Relaxed surfaces of Ba2NiPtO6 (P-3)

Miller indices refer to the conventional cell with roughly a = 9.8 Å, c = 5.2 Å. A slab's termination, or an adsorbate's site, needn't be the most stable one. Unless it was free, the lattice is the bulk crystal's, which may come from another functional.

A (11-20) slab (18 Ba, 9 Ni, 54 O and 9 Pt atoms), relaxed in r2SCAN+U with the first 30 atoms held:
90
Lattice="5.1821 0 0 0 16.9863 0 0 0 28.909" pbc="T T F"
Ba 1.224 0.016 12.804
Ba 1.224 5.668 12.842
Ba 1.224 11.302 12.815
O 0.686 2.837 12.999
O 1.193 8.485 12.991
O 1.713 14.158 12.991
O 3.469 1.565 13.72
O 3.469 4.1 13.725
O 3.989 7.221 13.73
O 3.989 9.757 13.715
O 4.497 12.898 13.721
O 4.497 15.419 13.732
Pt 2.089 2.831 14.454
Ni 4.675 2.831 14.454
Ni 0 8.493 14.454
Pt 2.591 8.493 14.454
Ni 0.507 14.155 14.454
Pt 3.093 14.155 14.454
O 0.686 1.568 15.177
O 0.686 4.089 15.187
O 1.193 7.23 15.194
O 1.193 9.765 15.179
O 1.713 12.887 15.184
O 1.713 15.421 15.189
O 3.469 2.828 15.918
O 3.989 8.502 15.918
O 4.497 14.149 15.91
Ba 3.958 5.684 16.094
Ba 3.958 11.318 16.067
Ba 3.958 16.971 16.105
O 1.625 -0.001 8.068
Ba 1.278 2.843 8.135
O 1.681 5.694 8.087
Ba 1.262 8.526 8.139
O 0.76 11.341 8.087
Ba 1.212 14.145 8.129
O 4.434 1.292 8.82
O 4.49 4.402 8.836
O 4.493 6.973 8.844
O 3.516 10.046 8.848
O 3.519 12.637 8.848
O 4.437 15.704 8.824
Ni 0.437 0.004 9.517
Pt 3.036 0.002 9.496
Ni 0.494 5.685 9.537
Pt 3.092 5.688 9.515
Pt 2.15 11.342 9.546
Ni 4.727 11.34 9.52
O 1.656 1.28 10.25
O 1.653 15.71 10.245
O 1.711 4.409 10.265
O 1.712 6.964 10.269
O 0.74 10.064 10.262
O 0.737 12.616 10.266
O 4.419 0.011 10.988
O 4.477 5.674 11.005
O 3.536 11.34 11.023
Ba 3.922 2.839 11.193
Ba 3.97 8.491 11.229
Ba 3.938 14.175 11.217
Ba 1.244 2.811 17.692
Ba 1.212 8.495 17.68
Ba 1.26 14.148 17.716
O 1.646 5.646 17.886
O 0.705 11.312 17.904
O 0.764 16.975 17.921
O 4.445 4.37 18.642
O 4.442 6.923 18.647
O 3.47 10.022 18.64
O 3.471 12.577 18.644
O 3.529 1.276 18.664
O 3.526 15.707 18.659
Ni 0.455 5.647 19.389
Pt 3.032 5.644 19.363
Pt 2.091 11.299 19.394
Ni 4.688 11.301 19.372
Pt 2.146 16.984 19.413
Ni 4.745 16.982 19.392
O 0.745 1.283 20.085
O 1.663 4.35 20.061
O 1.666 6.94 20.061
O 0.689 10.013 20.065
O 0.692 12.584 20.073
O 0.748 15.694 20.089
O 3.557 0.001 20.841
Ba 3.97 2.842 20.78
O 4.422 5.646 20.822
Ba 3.92 8.46 20.77
O 3.501 11.293 20.822
Ba 3.904 14.144 20.774

A (11-21) slab (18 Ba, 9 Ni, 54 O and 9 Pt atoms), relaxed in r2SCAN+U with the first 37 atoms held:
90
Lattice="11.092 0 0 -1.9144 10.9256 0 0 0 26.4928" pbc="T T F"
O 6.187 5.388 11.229
O 4.252 7.026 11.24
O 7.064 1.561 11.462
Ni 4.335 5.161 11.523
O 7.084 10.871 11.469
O 1.607 8.761 11.584
O -0.328 10.377 11.577
O 4.419 3.296 11.806
O 2.484 4.935 11.817
Ni -0.237 8.521 11.871
O -0.151 6.65 12.171
O 8.998 8.278 12.167
O 4.491 9.744 12.844
Pt 7.695 0.357 12.959
Ba 6.357 7.544 13.044
Ba 3.912 0.29 13.052
O 8.989 1.908 13.051
Ba -0.39 3.928 13.072
O 1.818 2.177 13.201
Pt 3.125 3.72 13.304
O 4.432 5.263 13.406
Ba 6.639 3.512 13.536
O 8.352 5.532 13.556
Pt 9.647 7.083 13.649
Ba 2.338 7.15 13.555
Ba 9.07 10.822 13.563
O -0.156 8.622 13.763
O 6.401 0.79 14.437
O 6.43 10.088 14.44
Ni 4.572 9.845 14.736
O 3.766 2.506 14.791
O 1.831 4.144 14.802
O 4.663 7.989 15.031
O 2.728 9.605 15.023
Ni 1.914 2.279 15.085
O -0.814 5.879 15.146
O 8.343 7.495 15.138
O 10.142 3.27 7.466
Ni 6.634 7.667 7.808
O 5.913 0.708 8.218
O 4.901 7.781 8.211
O 3.985 2.341 8.252
O 6.954 5.876 8.358
Ni 4.182 0.614 8.457
O 2.197 0.304 8.718
O 2.287 9.533 8.688
Ba 6.303 3.099 9.13
Pt 10.11 3.223 9.224
O 8.827 1.607 9.297
O 7.019 8.204 9.453
Ba 8.874 10.512 9.521
O 0.189 4.752 9.563
Ba 1.994 6.821 9.583
O 4.245 5.091 9.674
Pt 5.571 6.564 9.712
Ba 4.707 9.974 9.91
Ba 2.299 2.779 10.02
O -0.339 8.402 9.986
Pt 0.974 9.972 10.079
Ba 9.001 6.256 10.176
O 4.164 0.557 10.264
O -0.344 2.107 10.819
O 8.9 3.638 10.809
Ni 8.903 1.794 11.134
O 0.047 2.065 15.348
O 1.991 0.405 15.389
Ni 8.428 5.647 15.454
O 6.578 5.428 15.749
O 8.451 3.804 15.785
Ba 8.523 1.055 16.332
O 2.024 6.929 16.369
Pt 3.374 8.405 16.528
Ba -0.307 8.619 16.458
O 8.593 10.266 16.532
O 4.692 9.966 16.632
Ba 3.698 4.692 16.685
Pt 0.674 0.874 16.924
O 2.041 2.434 16.948
Ba 6.642 8.065 16.982
Ba 4.117 0.546 17.18
Pt 7.035 4.12 17.189
Ba -0.096 4.192 17.202
O 8.404 5.669 17.308
O 5.804 2.974 17.858
O 4.07 7.189 17.944
O 10.44 1.728 17.977
O 2.08 8.856 17.981
O -0.202 10.7 18.037
Ni 2.155 6.972 18.264
O 1.853 5.324 18.515

A (2-1-11) slab (18 Ba, 9 Ni, 54 O and 9 Pt atoms), relaxed in r2SCAN+U with the first 34 atoms held:
90
Lattice="11.092 0 0 -1.9144 10.9256 0 0 0 26.4776" pbc="T T F"
O 5.79 0.045 11.462
O 5.81 9.354 11.454
O 3.619 2.344 11.815
O 1.684 3.982 11.804
Pt 7.733 0.402 11.894
Pt 3.632 4.323 12.239
O -0.465 6.277 12.165
O 8.684 7.905 12.169
O 9.671 0.742 12.309
O 7.728 2.37 12.313
Pt -0.469 8.244 12.584
O 5.579 4.664 12.674
O 3.644 6.303 12.663
O 1.473 8.602 13.016
O -0.462 10.218 13.024
O 10.137 3.274 13.434
Ni 8.941 1.84 13.671
Ba 1.543 1.861 13.662
Ba 8.29 5.477 13.69
Ba 3.988 9.115 13.67
O 6.053 7.193 13.776
O 7.732 0.398 13.905
Ni 4.842 5.764 14.02
O 3.866 0.205 14.134
O 3.631 4.336 14.263
Ba 5.696 2.414 14.37
Ba 1.395 6.052 14.35
Ni 0.744 9.688 14.368
Ba 8.141 9.667 14.378
O -0.452 8.255 14.606
O 10.146 1.311 15.016
O 8.211 2.927 15.023
O 6.04 5.226 15.377
O 4.105 6.865 15.366
O 1.973 0.398 7.323
O 2.315 7.199 7.528
Pt 3.345 8.411 8.309
Pt 1.311 1.345 8.599
O 10.572 1.176 8.661
O 8.274 3.353 8.795
O 5.273 8.813 8.797
O 3.418 10.373 8.8
O 6.208 5.066 8.854
O 1.233 3.251 9.122
O 3.258 1.799 9.169
Pt 8.041 5.153 9.173
Ba 5.797 2.427 9.504
O 10.018 5.553 9.529
O 8.096 7.164 9.508
Ba 7.989 9.717 9.826
O 7.698 0.387 9.896
Ba 1.414 6.046 9.875
Ni 4.602 9.896 10.1
O 3.629 4.313 10.248
O 3.36 8.433 10.288
Ni 2.473 2.858 10.445
O 1.295 1.399 10.613
O -0.496 8.213 10.57
Ba 10.055 2.971 10.695
Ba 5.584 6.76 10.761
Ni 9.382 6.765 10.807
Ba 1.427 10.448 10.811
O 8.195 5.368 11.102
Pt 10.153 3.29 15.476
O 1.921 9.115 15.741
O -0.016 10.761 15.737
Pt 6.045 7.244 15.807
O 0.995 3.6 15.868
O 10.117 5.252 15.982
O 5.761 9.215 16.02
Pt 3.835 0.167 16.183
O 8.009 7.524 16.259
O 5.787 0.413 16.646
O 3.733 2.12 16.612
Ba 8.311 0.773 16.879
Ba 3.685 4.63 17.047
O 1.384 6.161 17.087
Ba -0.492 8.175 17.054
Ni 0.436 4.633 17.296
Ba 7.762 4.846 17.416
O 10.143 3.185 17.497
Ba 3.729 8.709 17.506
Ni 7.492 8.478 17.729
O 8.512 9.925 17.693
Ba 1.216 1.455 17.771
O 6.204 2.906 17.881
O 6.074 7.185 17.854
Ni 5.065 1.582 17.962
O 3.832 0.131 18.216
O 1.569 3.916 18.445

A (01-11) slab (18 Ba, 9 Ni, 54 O and 9 Pt atoms), relaxed in r2SCAN+U with the first 33 atoms held:
90
Lattice="9.8071 0 0 -4.9035 9.9493 0 0 0 29.0149" pbc="T T F"
O 5.637 1.551 12.324
O 3.44 9.62 12.268
O -0.739 4.941 12.456
Ni 4.904 3.246 12.687
Ba -1.613 9.871 12.687
O -4.169 8.541 12.926
Pt 0 6.748 12.991
O 4.169 4.955 13.057
Ni 0 0.301 13.296
Ba 1.613 3.624 13.295
O 0.739 8.555 13.527
O -0.733 1.995 13.659
O 6.367 3.876 13.715
Ba 3.253 7.447 14.167
O -1.464 7.483 14.18
O 1.456 0.927 14.311
O 4.174 2.791 14.377
Ba 6.543 1.183 14.785
O 0.725 6.39 14.847
Pt 4.904 4.593 14.894
O 4.181 9.793 14.972
Ni 0 8.097 15.203
O 5.626 6.402 15.434
Pt 0 1.653 15.512
Ba -1.64 5.062 15.621
O -0.725 9.805 15.559
O 0.729 3.455 16.029
O 3.448 5.318 16.096
Ba -3.253 8.748 16.24
O 1.464 8.711 16.226
O 8.344 2.369 16.691
O 5.637 4.25 16.747
O -0.739 7.64 16.88
O 0.428 2.733 7.245
O -1.328 9.419 7.536
O 5.452 6.126 8.257
Ba -1.787 6.972 8.342
Ni 4.746 0.409 8.354
Pt 0.159 3.949 8.495
O 4.027 2.193 8.692
Ba 1.652 0.808 8.874
Ni 4.857 7.605 8.85
O 0.742 5.825 9.101
O 4.141 9.317 9.249
O 6.27 1.066 9.306
O -1.306 4.709 9.7
Ba 3.471 4.712 9.67
O -3.443 8.226 9.861
O 4.133 0.035 10.084
O 0.807 3.737 10.366
Pt 4.855 1.866 10.48
O 4.096 7.126 10.532
Ba 1.677 8.565 10.505
Ni 0.044 5.396 10.771
O 5.618 3.694 10.998
Ba 8.087 2.345 11.143
O -0.726 7.071 11.1
Pt 4.895 8.913 11.075
O 0.727 0.76 11.591
O 3.431 2.648 11.694
O 1.471 6.03 11.809
Ba 6.522 6.098 11.987
Ba 3.256 2.69 17.074
Ni 4.951 5.955 17.119
O 0.722 1.321 17.395
Pt -0.039 9.434 17.405
O 4.233 7.648 17.472
Ni -0.038 3.018 17.736
O 5.541 1.294 17.905
Ba 1.771 6.472 17.989
O -0.835 4.644 18.097
O 6.418 6.624 18.141
O 3.33 0.114 18.546
O 1.37 3.724 18.747
Ba 7.927 0.267 18.796
O 4.213 5.615 18.774
O 0.664 9.054 19.23
Pt 4.891 7.441 19.32
O -0.769 2.605 19.417
Ba 6.249 3.843 19.436
Ni 4.892 0.93 19.554
O 3.968 2.424 19.779
Ba -1.483 7.535 19.841
Pt -0.172 4.514 19.925
Ba 1.653 1.428 20.105
O 3.29 7.948 20.114
O -3.862 8.736 20.17
O 6.292 1.434 20.432
O 0.722 6.052 20.414
O -1.733 5.069 20.844

A (11-21) slab (18 Ba, 9 Ni, 54 O and 9 Pt atoms), relaxed in r2SCAN+U with the first 38 atoms held:
90
Lattice="11.092 0 0 -1.9144 10.9256 0 0 0 26.2636" pbc="T T F"
Ni 8.908 1.801 11.174
O 6.187 5.388 11.229
O 4.252 7.026 11.24
O 7.064 1.561 11.462
Ni 4.335 5.161 11.523
O 7.084 10.871 11.469
O 1.607 8.761 11.584
O -0.328 10.377 11.577
O 4.419 3.296 11.806
O 2.484 4.935 11.817
Ni -0.237 8.521 11.871
O -0.151 6.65 12.171
O 8.998 8.278 12.167
O 4.491 9.744 12.844
Pt 7.695 0.357 12.959
Ba 6.357 7.544 13.044
Ba 3.912 0.29 13.052
O 8.989 1.908 13.051
Ba -0.39 3.928 13.072
O 1.818 2.177 13.201
Pt 3.125 3.72 13.304
O 4.432 5.263 13.406
Ba 6.639 3.512 13.536
O 8.352 5.532 13.556
Pt 9.647 7.083 13.649
Ba 2.338 7.15 13.555
Ba 9.07 10.822 13.563
O -0.156 8.622 13.763
O 6.401 0.79 14.437
O 6.43 10.088 14.44
Ni 4.572 9.845 14.736
O 3.766 2.506 14.791
O 1.831 4.144 14.802
O 4.663 7.989 15.031
O 2.728 9.605 15.023
Ni 1.914 2.279 15.085
O -0.814 5.879 15.146
O 8.343 7.495 15.138
Ni 6.533 7.723 7.782
O 5.988 0.676 8.229
O 4.077 2.316 8.203
O 4.8 7.789 8.228
O 0.219 2.289 8.304
O 8.976 4.246 8.254
O 6.848 5.996 8.261
Ni 4.261 0.606 8.468
O 2.295 0.292 8.704
O 2.331 9.525 8.719
Ba 6.425 3.117 9.05
O 8.803 1.618 9.332
Pt 10.076 3.213 9.275
O 6.976 8.237 9.397
Ba 8.941 10.691 9.414
O 0.209 4.778 9.541
Ba 1.937 6.773 9.583
O 4.239 5.09 9.683
Pt 5.536 6.578 9.709
Ba 2.311 2.816 9.919
O -0.32 8.418 9.984
Ba 4.731 9.978 9.969
Ba 9.027 6.265 10.06
Pt 1.005 9.974 10.084
O 4.209 0.552 10.277
O -0.336 2.078 10.887
O 8.885 3.656 10.87
O 0.049 2.083 15.348
O 1.991 0.417 15.413
Ni 8.423 5.642 15.451
O 6.572 5.457 15.7
O 8.501 3.8 15.784
Ba 8.542 1.066 16.331
Ba 3.974 4.804 16.368
Pt 3.381 8.391 16.546
Ba -0.324 8.663 16.462
O 4.665 9.943 16.626
O 8.611 10.292 16.577
O 2.001 6.78 16.656
Pt 0.682 0.915 16.95
O 2.043 2.491 16.955
Ba -0.101 4.225 17.037
Ba 6.679 8.023 16.982
Ba 4.125 0.665 17.121
Pt 7.103 4.087 17.221
O 8.443 5.66 17.314
O 5.714 3.02 17.769
O 4.235 7.069 17.883
O 1.987 8.933 17.939
O 10.451 1.817 17.977
O -0.191 10.756 18.074
Ni 2.354 7.167 18.364

A (2-1-11) slab (18 Ba, 9 Ni, 54 O and 9 Pt atoms), relaxed in r2SCAN+U with the first 35 atoms held:
90
Lattice="11.092 0 0 -1.9144 10.9256 0 0 0 26.6326" pbc="T T F"
Pt 6.053 7.205 11.535
O 1.956 9.159 11.462
O 0.013 10.787 11.465
O 1 3.624 11.606
O 10.149 5.252 11.609
Pt 3.866 0.201 11.88
O 8 7.546 11.97
O 6.065 9.185 11.959
O 5.809 0.558 12.313
O 3.874 2.174 12.32
O 1.466 6.156 12.73
Ba 8.324 1.071 12.966
Ni 0.27 4.723 12.968
Ba 3.964 4.743 12.958
Ba -0.381 8.359 12.986
O 8.474 10.075 13.073
O 10.153 3.28 13.202
Ni 7.263 8.647 13.316
O 6.287 3.087 13.431
O 6.052 7.218 13.56
Ba 3.816 8.934 13.647
Ba 1.385 1.624 13.674
Ni 5.079 1.645 13.665
Ba 8.117 5.296 13.666
O 3.883 0.212 13.902
O 1.475 4.193 14.312
O -0.46 5.809 14.32
O 8.461 8.108 14.673
O 6.526 9.747 14.663
Pt 1.483 6.167 14.752
O 6.291 1.116 15.023
O 4.349 2.744 15.027
Pt 8.474 10.088 15.097
O 3.421 6.506 15.167
O 1.478 8.134 15.171
O 5.205 2.83 7.583
O 4.705 5.993 7.593
Pt 4.188 4.262 7.894
O 8.818 7.979 8.079
O -0.157 6.247 8.258
Pt -0.439 8.111 8.411
O 2.606 3.939 8.715
O 1.53 8.549 8.819
O -0.499 10.134 8.776
O 10.097 3.146 9.131
Ni 5.436 5.839 9.241
Ba 8.65 5.596 9.345
Ba 1.434 1.724 9.434
O 7.702 0.474 9.523
Ni 8.885 1.756 9.471
O 6.249 7.428 9.562
Ba 4.077 9.257 9.671
O 3.869 0.22 9.866
Ba 8.093 9.571 10.129
Ni 0.773 9.688 10.084
Ba 1.653 6.12 10.152
Ba 5.781 2.401 10.289
O -0.37 8.231 10.342
O 8.205 2.986 10.735
O 10.171 1.267 10.754
O 6.082 5.252 10.9
Pt 10.156 3.274 11.169
O 4.068 7.089 11.325
O 10.317 1.102 15.443
O -0.697 10.355 15.429
Pt 6.289 3.07 15.476
O 6.246 5.077 15.923
O 8.222 3.423 15.956
O 3.859 9.019 16.287
Ba -0.295 3.799 16.438
O 1.637 2.04 16.477
Ni 2.7 7.596 16.55
Ba 6.477 7.691 16.497
Ba 3.75 0.381 16.598
O 1.498 6.147 16.77
Ni 0.479 0.697 16.973
Ba 3.762 4.549 17.065
O 8.392 10.022 17.061
Ni 7.503 4.596 17.205
Ba -0.548 8.299 17.249
O 8.586 5.917 17.328
Ba 8.184 0.795 17.467
O 6.293 3.176 17.5
O 3.99 7.102 17.811
O 2.039 8.723 17.861
O 10.545 1.726 17.978
O -0.299 10.788 18.005
Pt 3.992 9.152 18.218
O 5.666 0.055 18.472
O 5.813 9.188 18.581

A (0001) slab (12 Ba, 6 Ni, 36 O and 6 Pt atoms), relaxed in r2SCAN+U with the first 25 atoms held:
60
Lattice="9.8071 0 0 -4.9035 8.4932 0 0 0 25.9857" pbc="T T F"
Ba 6.554 0.016 11.173
O -0.725 1.272 11.204
Ba 1.64 2.809 11.173
Ba 6.516 5.668 11.173
O 4.164 7.23 11.204
O -3.44 8.485 11.204
O 4.181 1.568 11.711
O 6.359 2.837 11.711
O 4.171 4.089 11.711
Ni 0 5.662 11.89
Ni 0 0 12.397
Ni 4.904 2.831 12.904
O 0.733 4.405 13.082
O -1.456 5.656 13.082
O 0.723 6.926 13.082
O 8.343 0.008 13.589
O 0.739 1.264 13.589
Ba -1.613 2.825 13.62
Ba 3.264 5.684 13.62
O 5.628 7.221 13.589
Ba -1.651 8.477 13.62
O 5.638 1.565 14.11
O 3.44 2.828 14.11
O 5.633 4.1 14.11
Pt 0 5.662 14.486
O 0.826 4.263 8.376
O -1.624 5.646 8.376
O 0.799 7.077 8.376
Ba 3.284 0.106 8.67
Ba 8.073 2.791 8.67
Ba 3.353 5.596 8.67
O 0.8 1.41 8.816
O -4.082 7.096 8.816
O 3.283 8.481 8.816
O 5.675 1.456 9.171
O 3.327 2.85 9.171
O 5.709 4.187 9.171
Pt 0 5.662 9.295
Pt 0 0 9.784
Pt 4.904 2.831 10.257
O -0.736 4.386 10.731
O 1.474 5.662 10.731
O -0.737 6.938 10.731
Pt 0 0 14.985
Pt 4.904 2.831 15.502
O -0.762 4.343 15.881
O 1.523 5.662 15.881
O -0.761 6.981 15.881
Ba 6.562 0.005 16.014
Ba 1.627 2.808 16.014
Ba 6.522 5.68 16.014
O 1.51 -0.001 16.384
O -0.754 1.308 16.384
O 4.148 7.186 16.384
O 4.167 1.533 16.926
O 6.396 2.843 16.926
O 4.147 4.118 16.926
Ni 0 5.662 16.981
Ni 0 0 17.467
Ni 4.904 2.831 17.964

A (0001) slab (24 Ba, 12 Ni, 72 O and 12 Pt atoms), relaxed in r2SCAN+U with the first 54 atoms held:
120
Lattice="9.8071 0 0 0 16.9863 0 0 0 26.1642" pbc="T T F"
O 9.078 4.393 11.369
O 1.463 5.665 11.369
O 9.073 6.928 11.369
O 4.174 12.887 11.369
O 6.367 14.158 11.369
O 4.169 15.421 11.369
Ba 6.554 0.016 11.858
O 9.082 1.272 11.889
Ba 1.64 2.809 11.858
Ba 6.516 5.668 11.858
O 4.164 7.23 11.889
Ba 1.651 8.509 11.858
O 6.367 8.485 11.889
O 4.179 9.765 11.889
Ba 6.543 11.302 11.858
Ba 1.613 14.162 11.858
O 9.068 15.723 11.889
O 1.464 16.978 11.889
O 4.181 1.568 12.397
O 6.359 2.837 12.397
O 4.171 4.089 12.397
O 9.085 10.061 12.397
O 1.456 11.33 12.397
O 9.074 12.582 12.397
Ni 0 5.662 12.575
Ni 4.904 14.155 12.575
Ni 0 0 13.082
Ni 4.904 8.493 13.082
Ni 4.904 2.831 13.589
Ni 0 11.324 13.589
O 0.733 4.405 13.768
O 8.352 5.656 13.768
O 0.723 6.926 13.768
O 5.637 12.898 13.768
O 3.448 14.149 13.768
O 5.626 15.419 13.768
O 8.343 0.008 14.275
O 0.739 1.264 14.275
Ba 8.194 2.825 14.306
Ba 3.264 5.684 14.306
O 5.628 7.221 14.275
O 3.44 8.502 14.275
Ba 8.156 8.477 14.306
O 5.643 9.757 14.275
Ba 3.291 11.318 14.306
Ba 8.167 14.177 14.306
O 0.725 15.714 14.275
Ba 3.253 16.971 14.306
O 5.638 1.565 14.795
O 3.44 2.828 14.795
O 5.633 4.1 14.795
O 0.734 10.058 14.795
O 8.344 11.322 14.795
O 0.729 12.593 14.795
Ni 0.128 0.017 8
Ni 4.708 3.114 8.42
Ni 9.758 11.253 8.486
O 8.137 5.604 9.03
O 0.71 7.068 8.954
O 5.783 12.752 9.014
O 3.284 14.129 9.009
O 5.734 15.546 8.986
O 0.803 15.749 9.02
O 8.325 0.001 9.087
O 0.857 1.248 9.064
O 0.81 4.216 9.067
Ba 3.198 5.889 9.335
Ba 8.041 8.365 9.298
Ba 3.429 11.294 9.346
Ba 8.099 14.22 9.41
Ba 3.418 16.937 9.401
Ba 8.142 2.818 9.48
O 5.663 7.07 9.488
O 3.259 8.572 9.503
O 5.745 9.897 9.498
O 0.675 10.022 9.537
O 8.34 11.265 9.528
O 3.408 2.88 9.583
O 5.562 4.141 9.555
O 5.711 1.48 9.74
O 0.736 12.692 9.655
Pt 9.788 5.644 9.955
Pt 4.907 14.142 9.956
Pt 0.006 0.001 10.484
Pt 4.903 8.503 10.49
Pt 4.914 2.809 10.978
Pt 0.009 11.342 10.981
Pt 9.797 5.684 15.186
Pt 4.895 14.138 15.184
Pt 4.898 8.492 15.68
Pt 0 16.976 15.674
Pt 4.923 2.849 16.209
Pt 9.803 11.338 16.208
O 8.999 7.013 16.424
O 4.167 12.788 16.509
O 9.148 4.352 16.61
O 1.496 5.613 16.581
O 6.371 14.214 16.636
O 4.228 15.457 16.628
O 9.048 1.423 16.676
Ba 6.569 5.675 16.684
O 8.966 15.583 16.667
O 1.645 16.907 16.661
Ba 1.705 2.604 16.83
Ba 1.485 8.542 16.763
Ba 6.612 11.26 16.754
Ba 1.474 14.185 16.818
Ba 6.67 0.128 16.866
O 6.574 2.889 17.135
O 4.093 4.277 17.097
O 4.047 7.246 17.1
O 6.385 8.493 17.077
O 4.101 9.731 17.144
O 4.194 1.425 17.21
O 8.977 9.934 17.179
O 1.62 11.351 17.155
O 8.928 12.727 17.15
Ni 0.196 5.379 17.744
Ni 4.952 14.226 17.678
Ni 4.776 8.476 18.164
